Relaxed structures: P4/mbm V3B2(110) on Im-3m W(111)

3 cells of V3B2(110) on 4 of W(111), with [1-10] along [1-21]; the film is strained by −0.8% and −4.0% in the plane and +1.5% along its normal. The learned potential PET-MAD placed the film on the substrate, for up to three pairs of terminations. DFT then relaxed up to 6 Å on each side of the interface, with the rest of the substrate held and the rest of the film rigid, and the same atoms of each slab alone.

The interface (36 B, 54 V and 52 W atoms), relaxed in r2SCAN+rVV10:
142
Lattice="0 7.7376 0 -8.9346 0 0 0 0 38.4" pbc="T T F"
W -6.696 3.865 7.655
W -2.229 3.865 7.655
W -8.93 7.734 7.655
W -4.463 7.734 7.655
W -6.694 1.286 8.386
W -2.227 1.286 8.386
W -8.928 5.154 8.386
W -4.461 5.154 8.386
W -8.93 2.573 9.173
W -4.463 2.573 9.173
W -6.697 6.442 9.173
W -2.229 6.442 9.173
W -6.697 3.867 10.143
W -2.23 3.867 10.143
W -8.931 7.735 10.143
W -4.463 7.735 10.143
W -6.698 1.288 11.059
W -2.231 1.288 11.059
W -8.932 5.157 11.059
W -4.464 5.157 11.059
W -8.933 2.579 11.969
W -4.465 2.579 11.969
W -6.699 6.447 11.969
W -2.232 6.447 11.969
W -4.467 0 12.892
W 0 0 12.892
W -6.701 3.869 12.892
W -2.234 3.869 12.892
W -6.7 1.262 13.816
W -2.233 1.255 13.835
W -4.452 5.178 13.811
W -0.013 5.178 13.811
W -4.46 2.556 14.688
W -0.006 2.555 14.688
W -6.7 6.46 14.694
W -2.233 6.45 14.808
W -2.233 3.842 15.495
W -6.7 3.865 15.458
W -4.449 0.01 15.727
W -0.017 0.009 15.728
W -6.7 1.272 16.487
W -8.922 5.19 16.535
W -4.478 5.19 16.535
W -2.233 1.353 16.58
W -4.418 2.638 17.439
W -0.047 2.638 17.439
W -6.699 6.352 17.463
W -6.7 3.74 17.926
W -2.232 4.498 17.924
W -2.232 7.141 18.464
W -8.425 0.125 18.67
W -4.972 0.126 18.67
B -3.72 3.727 19.332
B -0.743 3.728 19.332
B -6.698 3.837 19.851
B -6.698 6.836 19.912
V -2.231 2.355 19.98
V -8.258 5.206 19.968
V -5.138 5.206 19.966
B -6.699 0.791 20.134
V -8.188 2.408 20.162
V -5.209 2.408 20.161
B -3.694 6.787 20.222
B -0.769 6.787 20.222
B -3.645 0.757 20.254
B -0.817 0.757 20.255
V -2.231 5.133 20.275
B -3.725 3.748 21.068
B -0.737 3.748 21.068
B -6.699 3.748 21.378
V -8.194 7.634 21.599
V -5.203 7.634 21.598
V -2.231 7.636 21.666
V -6.698 5.749 22.142
V -6.698 1.788 22.217
V -3.715 1.837 22.209
V -0.747 1.837 22.209
V -3.739 5.685 22.206
V -0.724 5.685 22.206
V -8.21 3.763 22.835
V -5.187 3.763 22.835
V -2.231 3.752 22.781
B -6.698 7.617 23.347
B -3.724 7.631 23.348
B -0.738 7.631 23.348
V -8.191 6.253 24.244
V -5.206 6.253 24.244
V -8.185 1.261 24.256
V -5.212 1.261 24.256
V -2.231 1.26 24.255
B -6.699 2.894 24.265
B -3.715 2.888 24.261
B -0.747 2.888 24.261
B -6.699 4.637 24.251
B -3.709 4.629 24.262
B -0.753 4.629 24.262
V -2.231 6.258 24.257
B -6.699 7.627 25.16
B -3.72 7.627 25.16
B -0.742 7.627 25.16
V -8.188 3.759 25.716
V -5.21 3.759 25.716
V -2.231 3.759 25.716
V -6.698 1.822 26.295
V -3.72 1.822 26.295
V -0.741 1.822 26.295
V -6.699 5.696 26.294
V -3.72 5.696 26.294
V -0.742 5.696 26.294
V -8.188 7.628 26.855
V -5.21 7.628 26.855
V -2.232 7.628 26.855
B -6.698 3.758 27.43
B -3.72 3.758 27.43
B -0.742 3.758 27.43
B -6.699 0.761 28.35
B -3.721 0.761 28.35
B -0.743 0.761 28.35
V -8.187 2.378 28.328
V -5.209 2.378 28.328
V -2.231 2.378 28.328
V -8.187 5.139 28.326
V -5.209 5.139 28.326
V -2.231 5.139 28.326
B -6.699 6.755 28.349
B -3.721 6.755 28.349
B -0.743 6.755 28.349
B -6.699 3.76 29.227
B -3.721 3.76 29.227
B -0.743 3.76 29.227
V -8.188 7.627 29.707
V -5.21 7.627 29.707
V -2.232 7.627 29.707
V -6.699 1.803 30.444
V -3.721 1.803 30.444
V -0.743 1.803 30.444
V -6.698 5.718 30.444
V -3.72 5.718 30.444
V -0.742 5.718 30.444
V -8.188 3.762 30.795
V -5.21 3.762 30.795
V -2.231 3.762 30.795

The strained slab of P4/mbm V3B2(110) alone (36 B and 54 V atoms), relaxed in r2SCAN+rVV10:
90
Lattice="0 7.7376 0 -8.9346 0 0 0 0 25.6" pbc="T T F"
B -6.697 3.741 7.082
B -3.719 3.741 7.081
B -0.741 3.741 7.082
V -8.186 2.368 7.81
V -5.208 2.368 7.81
V -2.23 2.368 7.81
V -8.186 5.115 7.81
V -5.208 5.114 7.81
V -2.23 5.114 7.81
B -6.697 0.73 7.964
B -3.719 0.73 7.964
B -0.741 0.73 7.964
B -6.697 6.753 7.964
B -3.719 6.753 7.964
B -0.741 6.753 7.964
B -6.697 3.741 8.802
B -3.719 3.741 8.802
B -0.741 3.741 8.802
V -8.186 7.61 9.266
V -5.208 7.61 9.266
V -2.229 7.61 9.266
V -6.697 1.821 9.902
V -3.719 1.821 9.902
V -0.741 1.821 9.902
V -6.697 5.662 9.902
V -3.719 5.662 9.902
V -0.741 5.662 9.902
V -8.186 3.741 10.474
V -5.208 3.741 10.474
V -2.23 3.741 10.474
B -6.697 7.61 11.035
B -3.719 7.61 11.035
B -0.741 7.61 11.035
V -8.186 1.247 11.938
V -5.208 1.247 11.938
V -2.229 1.247 11.938
B -6.697 2.873 11.943
B -3.719 2.873 11.943
B -0.741 2.873 11.943
B -6.697 4.609 11.943
B -3.719 4.609 11.943
B -0.741 4.609 11.943
V -8.186 6.236 11.938
V -5.208 6.236 11.938
V -2.23 6.236 11.938
B -6.697 7.61 12.845
B -3.719 7.61 12.845
B -0.741 7.61 12.845
V -8.186 3.741 13.401
V -5.208 3.741 13.401
V -2.23 3.741 13.401
V -6.696 1.805 13.979
V -3.718 1.805 13.979
V -0.74 1.805 13.979
V -6.697 5.678 13.978
V -3.719 5.678 13.978
V -0.741 5.678 13.978
V -8.186 7.611 14.539
V -5.208 7.611 14.539
V -2.23 7.611 14.539
B -6.697 3.741 15.114
B -3.719 3.741 15.114
B -0.74 3.741 15.114
B -6.697 0.743 16.034
B -3.719 0.743 16.034
B -0.741 0.743 16.034
V -8.185 2.36 16.012
V -5.207 2.36 16.012
V -2.229 2.36 16.012
V -8.186 5.121 16.01
V -5.208 5.121 16.01
V -2.229 5.121 16.01
B -6.698 6.737 16.034
B -3.72 6.737 16.034
B -0.741 6.737 16.034
B -6.697 3.742 16.911
B -3.719 3.742 16.911
B -0.741 3.742 16.911
V -8.187 7.61 17.392
V -5.208 7.61 17.392
V -2.23 7.61 17.392
V -6.698 1.786 18.128
V -3.719 1.786 18.128
V -0.741 1.786 18.128
V -6.697 5.701 18.129
V -3.719 5.701 18.129
V -0.74 5.701 18.129
V -8.186 3.745 18.48
V -5.208 3.745 18.48
V -2.23 3.745 18.48

The interface (36 B, 54 V and 52 W atoms), relaxed in r2SCAN+rVV10:
142
Lattice="0 7.7376 0 -8.9346 0 0 0 0 38.4" pbc="T T F"
W -6.696 3.865 7.461
W -2.229 3.865 7.461
W -8.93 7.734 7.461
W -4.463 7.734 7.461
W -6.694 1.286 8.191
W -2.227 1.286 8.191
W -8.928 5.154 8.191
W -4.461 5.154 8.191
W -8.93 2.573 8.979
W -4.463 2.573 8.979
W -6.697 6.442 8.979
W -2.229 6.442 8.979
W -6.697 3.867 9.948
W -2.23 3.867 9.948
W -8.931 7.735 9.948
W -4.463 7.735 9.948
W -6.698 1.288 10.864
W -2.231 1.288 10.864
W -8.932 5.157 10.864
W -4.464 5.157 10.864
W -8.933 2.579 11.774
W -4.465 2.579 11.774
W -6.699 6.447 11.774
W -2.232 6.447 11.774
W -4.467 0 12.697
W 0 0 12.697
W -6.701 3.869 12.697
W -2.234 3.869 12.697
W -6.693 1.298 13.617
W -2.241 1.298 13.617
W -4.467 5.149 13.639
W 0.001 5.142 13.612
W -4.467 2.602 14.547
W 0 2.596 14.516
W -6.695 6.426 14.506
W -2.239 6.426 14.506
W 0 0.003 15.319
W -4.467 0.024 15.366
W -6.691 3.852 15.477
W -2.244 3.852 15.477
W 0 5.107 16.348
W -6.676 1.31 16.375
W -2.259 1.31 16.375
W -4.467 5.124 16.455
W -6.737 6.422 17.216
W -2.198 6.422 17.216
W 0 2.555 17.272
W -4.468 2.607 17.456
W -4.467 7.675 17.809
W -0.001 7.714 17.807
W -6.849 3.973 18.226
W -2.087 3.973 18.225
V -7.313 0.47 19.548
V -1.625 0.47 19.547
V -0.002 5.885 19.675
V -4.469 0.477 19.923
V -0.002 2.409 19.93
V -5.912 6.174 19.881
V -3.026 6.174 19.881
V -5.933 2.32 19.988
V -3.006 2.32 19.988
V -4.469 4.19 20.617
V -7.425 4.218 20.763
V -1.514 4.218 20.763
B -0.002 0.355 21.097
B -6.021 0.343 21.267
B -2.917 0.343 21.267
V -7.472 6.703 22.041
V -1.467 6.703 22.041
V -7.461 1.74 22.101
V -1.478 1.74 22.101
B -5.942 3.349 22.087
B -2.996 3.349 22.087
B -0.002 3.357 22.087
B -5.936 5.091 22.057
B -3.003 5.091 22.057
B -0.002 5.102 22.068
V -4.469 6.708 22.116
V -4.469 1.723 22.159
B -0.002 0.343 22.947
B -5.981 0.339 23.018
B -2.958 0.339 23.018
V -7.444 4.223 23.561
V -4.469 4.221 23.556
V -1.494 4.223 23.561
V -5.964 2.287 24.136
V -2.974 2.287 24.136
V -0.002 2.285 24.12
V -5.964 6.141 24.122
V -2.975 6.141 24.122
V -0.002 6.151 24.112
V -7.455 0.342 24.708
V -4.47 0.34 24.717
V -1.484 0.342 24.708
B -5.958 4.214 25.279
B -2.98 4.214 25.279
B -0.002 4.214 25.279
B -5.959 1.214 26.169
B -2.981 1.214 26.169
B -0.003 1.214 26.169
V -7.447 2.836 26.17
V -4.468 2.836 26.17
V -1.49 2.836 26.17
V -7.448 5.592 26.169
V -4.469 5.592 26.169
V -1.491 5.592 26.169
B -5.959 7.213 26.168
B -2.981 7.213 26.168
B -0.003 7.213 26.168
B -5.958 4.215 27.074
B -2.98 4.215 27.074
B -0.002 4.215 27.074
V -7.448 0.345 27.627
V -4.47 0.345 27.627
V -1.492 0.345 27.627
V -5.958 2.27 28.206
V -2.98 2.27 28.206
V -0.002 2.27 28.206
V -5.959 6.158 28.208
V -2.98 6.158 28.208
V -0.002 6.158 28.208
V -7.447 4.215 28.819
V -4.469 4.215 28.819
V -1.491 4.215 28.819
B -5.959 0.346 29.305
B -2.981 0.346 29.305
B -0.003 0.346 29.305
B -5.958 3.361 30.13
B -2.98 3.361 30.13
B -0.002 3.361 30.13
B -5.958 5.067 30.133
B -2.98 5.067 30.133
B -0.002 5.067 30.133
V -7.45 1.73 30.331
V -4.471 1.73 30.331
V -1.493 1.73 30.331
V -7.448 6.702 30.33
V -4.47 6.702 30.33
V -1.492 6.702 30.33
B -5.958 0.346 30.993
B -2.98 0.346 30.993
B -0.002 0.346 30.993

The strained slab of P4/mbm V3B2(110) alone (36 B and 54 V atoms), relaxed in r2SCAN+rVV10:
90
Lattice="0 7.7376 0 -8.9346 0 0 0 0 25.6" pbc="T T F"
V -7.449 0.32 7.104
V -4.471 0.32 7.104
V -1.493 0.321 7.104
V -5.96 2.236 7.481
V -2.982 2.236 7.481
V -0.004 2.236 7.481
V -5.96 6.14 7.481
V -2.982 6.14 7.481
V -0.004 6.14 7.481
V -7.449 4.188 8.193
V -4.471 4.188 8.193
V -1.493 4.188 8.193
B -5.96 0.32 8.681
B -2.982 0.32 8.681
B -0.004 0.32 8.681
V -7.449 1.698 9.578
V -4.471 1.698 9.578
V -1.493 1.698 9.578
B -5.96 3.314 9.553
B -2.982 3.314 9.553
B -0.004 3.314 9.553
B -5.96 5.062 9.553
B -2.982 5.062 9.553
B -0.004 5.062 9.553
V -7.449 6.679 9.577
V -4.471 6.679 9.578
V -1.493 6.679 9.577
B -5.96 0.32 10.486
B -2.982 0.32 10.486
B -0.004 0.32 10.486
V -7.449 4.188 11.036
V -4.471 4.188 11.036
V -1.493 4.188 11.036
V -5.96 2.262 11.611
V -2.982 2.262 11.611
V -0.004 2.262 11.611
V -5.96 6.115 11.611
V -2.982 6.115 11.611
V -0.004 6.115 11.611
V -7.449 0.32 12.197
V -4.471 0.32 12.197
V -1.493 0.32 12.197
B -5.96 4.188 12.764
B -2.982 4.188 12.764
B -0.003 4.188 12.764
B -5.961 1.188 13.653
B -2.982 1.188 13.653
B -0.004 1.188 13.653
V -7.448 2.81 13.655
V -4.47 2.81 13.655
V -1.492 2.81 13.655
V -7.449 5.567 13.654
V -4.471 5.567 13.654
V -1.493 5.567 13.654
B -5.961 7.187 13.653
B -2.983 7.187 13.653
B -0.005 7.187 13.653
B -5.96 4.189 14.559
B -2.982 4.189 14.559
B -0.004 4.189 14.559
V -7.45 0.319 15.111
V -4.471 0.319 15.111
V -1.493 0.319 15.111
V -5.96 2.244 15.691
V -2.982 2.244 15.691
V -0.004 2.244 15.691
V -5.96 6.132 15.693
V -2.982 6.132 15.693
V -0.004 6.132 15.693
V -7.449 4.189 16.303
V -4.471 4.189 16.303
V -1.492 4.189 16.303
B -5.961 0.32 16.79
B -2.983 0.32 16.79
B -0.005 0.32 16.79
B -5.96 3.336 17.615
B -2.982 3.336 17.615
B -0.004 3.336 17.615
B -5.96 5.042 17.617
B -2.982 5.042 17.617
B -0.003 5.042 17.617
V -7.451 1.705 17.816
V -4.473 1.705 17.816
V -1.495 1.705 17.816
V -7.45 6.676 17.815
V -4.471 6.676 17.815
V -1.493 6.676 17.815
B -5.96 0.32 18.478
B -2.981 0.32 18.478
B -0.003 0.32 18.478

The interface (36 B, 54 V and 52 W atoms), relaxed in r2SCAN+rVV10:
142
Lattice="0 7.7376 0 -8.9346 0 0 0 0 38.4" pbc="T T F"
W -6.696 3.865 7.292
W -2.229 3.865 7.292
W -8.93 7.734 7.292
W -4.463 7.734 7.292
W -6.694 1.286 8.022
W -2.227 1.286 8.022
W -8.928 5.154 8.022
W -4.461 5.154 8.022
W -8.93 2.573 8.81
W -4.463 2.573 8.81
W -6.697 6.442 8.81
W -2.229 6.442 8.81
W -6.697 3.867 9.78
W -2.23 3.867 9.78
W -8.931 7.735 9.78
W -4.463 7.735 9.78
W -6.698 1.288 10.695
W -2.231 1.288 10.695
W -8.932 5.157 10.695
W -4.464 5.157 10.695
W -8.933 2.579 11.606
W -4.465 2.579 11.606
W -6.699 6.447 11.606
W -2.232 6.447 11.606
W -4.467 0 12.528
W 0 0 12.528
W -6.701 3.869 12.528
W -2.234 3.869 12.528
W 0.001 5.156 13.442
W -6.693 1.309 13.461
W -2.24 1.309 13.461
W -4.467 5.157 13.468
W 0 2.602 14.346
W -6.69 6.444 14.324
W -2.243 6.444 14.324
W -4.467 2.61 14.392
W -4.467 0.022 15.218
W 0 0.021 15.183
W -6.684 3.892 15.307
W -2.249 3.892 15.307
W 0 5.119 16.147
W -6.672 1.393 16.211
W -2.262 1.393 16.211
W -4.467 5.128 16.302
W -6.755 6.466 16.986
W -2.179 6.466 16.986
W 0 2.594 17.074
W -4.467 2.653 17.255
W -4.467 0.03 17.67
W 0.001 0.059 17.692
W -6.931 3.725 18.253
W -2.003 3.725 18.253
V 0 5.528 18.852
V -5.752 5.692 19.099
V -3.181 5.692 19.099
V -7.357 7.637 19.712
V -1.578 7.638 19.712
B 0 3.664 19.967
V -4.467 7.639 19.999
B -5.903 3.723 20.221
B -3.031 3.723 20.221
V -7.462 2.313 20.979
V -1.472 2.313 20.979
V -7.456 5.076 21.016
V -1.478 5.075 21.016
B 0 6.697 20.97
B 0 0.674 21.093
V -4.467 2.297 21.073
B -5.988 6.701 21.149
B -2.946 6.701 21.149
B -5.994 0.696 21.219
B -2.941 0.696 21.219
V -4.467 5.091 21.172
B 0 3.674 21.884
B -5.978 3.67 21.965
B -2.956 3.67 21.965
V -7.466 7.551 22.575
V -4.467 7.555 22.63
V -1.468 7.551 22.575
V -5.968 1.767 23.127
V -2.966 1.767 23.127
V 0 1.769 23.082
V -5.98 5.611 23.135
V -2.954 5.611 23.135
V 0 5.607 23.08
V -7.457 3.68 23.678
V -4.467 3.681 23.691
V -1.477 3.68 23.678
B -5.968 7.561 24.274
B -2.967 7.561 24.274
B 0 7.558 24.263
V -7.445 1.192 25.167
V -4.467 1.192 25.167
V -1.489 1.192 25.167
B -5.956 2.817 25.167
B -2.978 2.817 25.167
B 0 2.817 25.167
B -5.956 4.549 25.167
B -2.978 4.549 25.167
B 0 4.549 25.167
V -7.445 6.174 25.167
V -4.467 6.174 25.167
V -1.489 6.174 25.167
B -5.956 7.562 26.06
B -2.978 7.562 26.06
B 0 7.562 26.06
V -7.446 3.677 26.613
V -4.467 3.677 26.613
V -1.489 3.677 26.613
V -5.956 1.747 27.235
V -2.978 1.747 27.235
V 0.001 1.747 27.235
V -5.957 5.624 27.176
V -2.978 5.624 27.176
V 0 5.624 27.176
V -7.446 7.557 27.758
V -4.468 7.557 27.758
V -1.49 7.557 27.758
B -5.956 3.668 28.311
B -2.978 3.668 28.311
B 0 3.668 28.311
V -7.445 5.076 29.198
V -4.467 5.076 29.198
V -1.489 5.076 29.198
B -5.958 6.682 29.215
B -2.979 6.682 29.215
B -0.001 6.682 29.215
B -5.957 0.683 29.254
B -2.979 0.683 29.254
B -0.001 0.683 29.254
V -7.444 2.354 29.326
V -4.466 2.354 29.326
V -1.488 2.354 29.326
B -5.956 3.746 30.038
B -2.978 3.746 30.038
B 0.001 3.746 30.038
V -7.448 7.454 30.559
V -4.47 7.454 30.559
V -1.492 7.454 30.559
V -5.962 5.591 31.199
V -2.984 5.591 31.199
V -0.006 5.591 31.199

The strained slab of P4/mbm V3B2(110) alone (36 B and 54 V atoms), relaxed in r2SCAN+rVV10:
90
Lattice="0 7.7376 0 -8.9346 0 0 0 0 25.6" pbc="T T F"
V -5.958 5.817 6.705
V -2.979 5.817 6.704
V -0.001 5.817 6.704
V -7.445 7.572 7.35
V -4.467 7.572 7.35
V -1.489 7.572 7.35
B -5.957 3.894 7.949
B -2.978 3.894 7.949
B 0 3.894 7.949
B -5.957 0.814 8.682
B -2.978 0.814 8.682
B 0 0.814 8.682
V -7.446 2.492 8.673
V -4.468 2.492 8.674
V -1.489 2.492 8.673
B -5.956 6.821 8.73
B -2.978 6.821 8.73
B 0 6.821 8.73
V -7.446 5.209 8.755
V -4.468 5.209 8.755
V -1.489 5.209 8.755
B -5.957 3.817 9.672
B -2.978 3.817 9.672
B 0 3.817 9.672
V -7.446 7.698 10.189
V -4.468 7.698 10.189
V -1.489 7.698 10.189
V -5.957 1.879 10.728
V -2.978 1.879 10.728
V 0 1.879 10.728
V -5.957 5.758 10.77
V -2.978 5.758 10.77
V 0 5.758 10.77
V -7.446 3.807 11.349
V -4.468 3.807 11.349
V -1.489 3.807 11.349
B -5.957 7.693 11.9
B -2.978 7.693 11.9
B 0 7.693 11.9
V -7.446 1.321 12.803
V -4.467 1.321 12.803
V -1.489 1.321 12.803
B -5.957 2.946 12.803
B -2.978 2.946 12.803
B 0 2.946 12.803
B -5.957 4.678 12.803
B -2.978 4.678 12.803
B 0 4.678 12.803
V -7.445 6.303 12.803
V -4.467 6.303 12.803
V -1.489 6.303 12.803
B -5.957 7.691 13.696
B -2.978 7.691 13.696
B 0 7.691 13.696
V -7.446 3.807 14.249
V -4.468 3.807 14.249
V -1.49 3.807 14.249
V -5.957 5.753 14.812
V -2.979 5.753 14.812
V -0.001 5.753 14.812
V -5.956 1.877 14.871
V -2.978 1.877 14.871
V 0 1.877 14.871
V -7.447 7.686 15.394
V -4.468 7.686 15.394
V -1.49 7.686 15.394
B -5.956 3.798 15.947
B -2.978 3.798 15.947
B 0 3.798 15.947
V -7.446 5.206 16.834
V -4.468 5.206 16.834
V -1.489 5.206 16.834
B -5.958 0.812 16.89
B -2.979 0.812 16.89
B -0.001 0.812 16.89
B -5.958 6.811 16.852
B -2.98 6.811 16.852
B -0.002 6.811 16.852
V -7.444 2.483 16.962
V -4.466 2.483 16.962
V -1.488 2.483 16.962
B -5.956 3.876 17.674
B -2.978 3.876 17.674
B 0 3.876 17.674
V -7.448 7.583 18.195
V -4.47 7.583 18.195
V -1.492 7.583 18.195
V -5.963 5.72 18.835
V -2.984 5.72 18.835
V -0.006 5.72 18.835
